Relaxed structures: Fd-3m Ge(110) on R-3m B(11-20)

3 cells of Ge(110) on 2 of B(11-20), with [1-1-2] along [2-201]; the film is strained by +4.2% and −0.1% in the plane and −1.1% along its normal. The learned potential PET-MAD placed the film on the substrate, for up to three pairs of terminations. DFT then relaxed up to 6 Å on each side of the interface, with the rest of the substrate held and the rest of the film rigid, and the same atoms of each slab alone.

The interface (B168Ge66H6), relaxed in r2SCAN+rVV10:
240
Lattice="0.2787 7.0191 0 -10.0747 0 0 0 0 53.76" pbc="T T F"
B -9.24 3.04 7.119
B -4.202 3.04 7.119
B -5.589 3.967 7.112
B -0.551 3.967 7.112
B -5.591 2.414 7.638
B -0.554 2.414 7.638
B -9.243 4.593 7.64
B -4.206 4.593 7.64
B -8.22 3.441 8.433
B -3.183 3.441 8.433
B -6.607 3.571 8.431
B -1.57 3.571 8.431
B -9.158 1.841 8.468
B -4.12 1.841 8.468
B -5.671 5.17 8.464
B -0.634 5.17 8.464
B -8.306 0.564 9.31
B -3.269 0.564 9.31
B -5.717 2.305 9.312
B -0.68 2.305 9.312
B -9.111 4.705 9.316
B -4.074 4.705 9.316
B -6.525 6.45 9.313
B -1.488 6.45 9.313
B -6.717 1.127 9.927
B -1.68 1.127 9.927
B -9.2 2.989 9.862
B -4.162 2.989 9.862
B -5.628 4.022 9.856
B -0.591 4.022 9.856
B -8.111 5.889 9.925
B -3.073 5.889 9.925
B -9.234 0.085 10.813
B -4.197 0.085 10.813
B -8.213 1.534 10.813
B -3.176 1.534 10.813
B -6.617 5.478 10.815
B -1.58 5.478 10.815
B -5.596 6.931 10.817
B -0.558 6.931 10.817
B -6.703 1.17 11.685
B -1.665 1.17 11.685
B -8.13 5.848 11.682
B -3.092 5.848 11.682
B -9.216 2.991 11.81
B -4.178 2.991 11.81
B -5.617 4.028 11.81
B -0.58 4.028 11.81
B -8.275 0.519 12.248
B -3.238 0.519 12.248
B -6.558 6.5 12.248
B -1.52 6.5 12.248
B -5.74 2.331 12.382
B -0.703 2.331 12.382
B -9.093 4.688 12.382
B -4.056 4.688 12.382
B -9.252 1.96 13.253
B -4.215 1.96 13.253
B -8.246 3.439 13.253
B -3.209 3.439 13.253
B -6.587 3.58 13.253
B -1.55 3.58 13.253
B -5.581 5.06 13.253
B -0.544 5.06 13.253
B -5.74 2.331 14.124
B -0.703 2.331 14.124
B -9.093 4.688 14.124
B -4.056 4.688 14.124
B -8.275 0.519 14.258
B -3.238 0.519 14.258
B -6.558 6.5 14.258
B -1.52 6.5 14.258
B -9.216 2.991 14.696
B -4.178 2.991 14.696
B -5.617 4.028 14.696
B -0.58 4.028 14.696
B -6.713 1.179 14.83
B -1.676 1.179 14.83
B -8.12 5.84 14.83
B -3.082 5.84 14.83
B -9.245 0.07 15.701
B -4.208 0.07 15.701
B -8.239 1.55 15.701
B -3.202 1.55 15.701
B -6.594 5.469 15.701
B -1.557 5.469 15.701
B -5.588 6.949 15.701
B -0.551 6.949 15.701
B -6.713 1.179 16.572
B -1.676 1.179 16.572
B -8.12 5.84 16.572
B -3.082 5.84 16.572
B -9.216 2.991 16.706
B -4.178 2.991 16.706
B -5.617 4.028 16.706
B -0.58 4.028 16.706
B -8.275 0.519 17.144
B -3.238 0.519 17.144
B -6.558 6.5 17.144
B -1.52 6.5 17.144
B -5.74 2.331 17.278
B -0.703 2.331 17.278
B -9.093 4.688 17.278
B -4.056 4.688 17.278
B -9.252 1.96 18.149
B -4.215 1.96 18.149
B -8.246 3.439 18.149
B -3.209 3.439 18.149
B -6.587 3.58 18.149
B -1.55 3.58 18.149
B -5.581 5.06 18.149
B -0.544 5.06 18.149
B -5.74 2.331 19.02
B -0.703 2.331 19.02
B -9.093 4.688 19.02
B -4.056 4.688 19.02
B -8.275 0.519 19.154
B -3.238 0.519 19.154
B -6.558 6.5 19.154
B -1.52 6.5 19.154
B -9.211 2.992 19.6
B -4.17 2.991 19.607
B -5.622 4.027 19.6
B -0.589 4.028 19.607
B -6.703 1.177 19.724
B -1.667 1.174 19.743
B -8.13 5.842 19.723
B -3.091 5.845 19.743
B -9.241 0.07 20.584
B -4.203 0.08 20.609
B -8.225 1.541 20.575
B -3.192 1.553 20.605
B -6.608 5.478 20.575
B -1.566 5.466 20.605
B -5.592 6.949 20.584
B -0.555 6.939 20.61
B -6.712 1.149 21.478
B -1.689 1.138 21.502
B -9.235 2.996 21.522
B -5.597 4.022 21.522
B -8.122 5.87 21.478
B -3.069 5.881 21.501
B -4.17 3.007 21.608
B -0.589 4.011 21.608
B -8.303 0.555 22.062
B -3.285 0.586 22.123
B -1.473 6.433 22.124
B -6.53 6.464 22.062
B -5.736 2.319 22.175
B -0.702 2.301 22.166
B -9.097 4.699 22.175
B -4.056 4.717 22.166
B -9.183 1.828 22.881
B -8.238 3.422 22.912
B -6.594 3.597 22.912
B -5.649 5.191 22.881
B -4.211 1.91 23.021
B -0.547 5.109 23.021
B -3.234 3.485 23.092
B -1.524 3.534 23.092
B -0.538 2.233 23.899
B -5.796 2.413 23.938
B -9.037 4.605 23.938
B -4.219 4.786 23.899
B -9.026 2.815 24.361
B -5.806 4.204 24.36
B -4.298 3.107 24.465
B -0.46 3.913 24.464
Ge -7.406 1.55 25.149
Ge -7.426 5.468 25.149
Ge -1.62 0.908 25.244
Ge -3.139 6.111 25.244
Ge -3.269 2.693 26.121
Ge -1.49 4.323 26.121
Ge -7.053 2.308 27.546
Ge -7.78 4.707 27.545
Ge -1.269 0.145 27.657
Ge -3.49 6.868 27.658
Ge -4.638 2.14 27.971
Ge -0.12 4.872 27.971
Ge -7.92 1.185 29.59
Ge -6.913 5.827 29.591
Ge -0.326 1.228 29.666
Ge -3.617 3.489 29.716
Ge -1.142 3.522 29.715
Ge -4.432 5.783 29.665
Ge -7.033 2.333 31.624
Ge -4.535 2.338 31.625
Ge -7.8 4.678 31.625
Ge -0.224 4.673 31.624
Ge -3.489 7.013 31.624
Ge -0.991 7.018 31.625
Ge -7.94 1.169 33.603
Ge -0.363 1.163 33.602
Ge -3.628 3.503 33.602
Ge -1.13 3.508 33.603
Ge -6.894 5.843 33.602
Ge -4.396 5.848 33.603
Ge -7.033 2.333 35.58
Ge -4.535 2.338 35.581
Ge -7.8 4.678 35.581
Ge -0.224 4.673 35.58
Ge -3.489 7.013 35.58
Ge -0.991 7.018 35.581
Ge -7.94 1.169 37.559
Ge -0.363 1.163 37.558
Ge -3.628 3.503 37.558
Ge -1.13 3.508 37.559
Ge -6.894 5.843 37.558
Ge -4.396 5.848 37.559
Ge -7.033 2.333 39.536
Ge -4.535 2.338 39.536
Ge -7.8 4.678 39.536
Ge -0.224 4.673 39.536
Ge -3.489 7.013 39.536
Ge -0.991 7.018 39.536
Ge -7.938 1.169 41.515
Ge -0.363 1.161 41.516
Ge -3.628 3.501 41.516
Ge -1.129 3.509 41.515
Ge -6.894 5.84 41.516
Ge -4.394 5.849 41.515
Ge -7.028 2.337 43.491
Ge -4.537 2.334 43.493
Ge -7.802 4.674 43.493
Ge -0.218 4.676 43.491
Ge -3.484 7.016 43.491
Ge -0.992 7.014 43.493
Ge -7.962 1.147 45.411
Ge -0.338 1.189 45.411
Ge -3.603 3.529 45.411
Ge -1.152 3.487 45.411
Ge -4.418 5.826 45.411
Ge -6.868 5.868 45.411
H -0.819 0.495 46.698
H -7.489 1.838 46.706
H -4.084 2.834 46.698
H -0.68 4.178 46.706
H -7.349 5.174 46.698
H -3.945 6.518 46.706

The strained slab of Fd-3m Ge(110) alone (Ge66H6), relaxed in r2SCAN+rVV10:
72
Lattice="0.2787 7.0191 0 -10.0747 0 0 0 0 34.56" pbc="T T F"
Ge -0.551 0.946 6.624
Ge -4.223 6.068 6.624
Ge -8.24 0.972 7.313
Ge -6.611 6.037 7.306
Ge -1.233 3.186 7.44
Ge -3.539 3.829 7.439
Ge -1.27 0.095 8.905
Ge -3.501 6.917 8.904
Ge -4.599 2.238 8.959
Ge -7.067 2.332 8.957
Ge -7.778 4.68 8.957
Ge -0.172 4.774 8.96
Ge -7.955 1.165 10.942
Ge -0.369 1.163 10.927
Ge -3.642 3.492 10.914
Ge -1.127 3.518 10.914
Ge -6.888 5.845 10.943
Ge -4.4 5.848 10.927
Ge -7.038 2.332 12.917
Ge -4.54 2.337 12.917
Ge -7.805 4.677 12.917
Ge -0.228 4.672 12.917
Ge -3.494 7.012 12.917
Ge -0.996 7.017 12.917
Ge -7.944 1.167 14.895
Ge -0.368 1.162 14.895
Ge -3.633 3.502 14.895
Ge -1.135 3.507 14.895
Ge -6.898 5.842 14.895
Ge -4.4 5.847 14.895
Ge -7.038 2.332 16.873
Ge -4.54 2.337 16.873
Ge -7.805 4.677 16.873
Ge -0.228 4.672 16.873
Ge -3.494 7.012 16.873
Ge -0.996 7.017 16.873
Ge -7.944 1.167 18.851
Ge -0.368 1.162 18.851
Ge -3.633 3.502 18.851
Ge -1.135 3.507 18.851
Ge -6.898 5.842 18.851
Ge -4.4 5.847 18.851
Ge -7.038 2.332 20.829
Ge -4.54 2.337 20.829
Ge -7.805 4.677 20.829
Ge -0.228 4.672 20.829
Ge -3.494 7.012 20.829
Ge -0.996 7.017 20.829
Ge -7.943 1.168 22.808
Ge -0.368 1.16 22.808
Ge -3.633 3.5 22.808
Ge -1.133 3.508 22.808
Ge -6.899 5.839 22.808
Ge -4.399 5.848 22.808
Ge -7.032 2.336 24.784
Ge -4.541 2.333 24.785
Ge -7.807 4.673 24.785
Ge -0.223 4.675 24.784
Ge -3.488 7.015 24.784
Ge -0.997 7.013 24.785
Ge -7.966 1.146 26.703
Ge -0.342 1.188 26.703
Ge -3.608 3.528 26.703
Ge -1.157 3.486 26.703
Ge -4.423 5.825 26.703
Ge -6.873 5.867 26.703
H -0.823 0.494 27.991
H -7.494 1.837 27.998
H -4.089 2.833 27.991
H -0.685 4.177 27.998
H -7.354 5.173 27.991
H -3.95 6.517 27.998
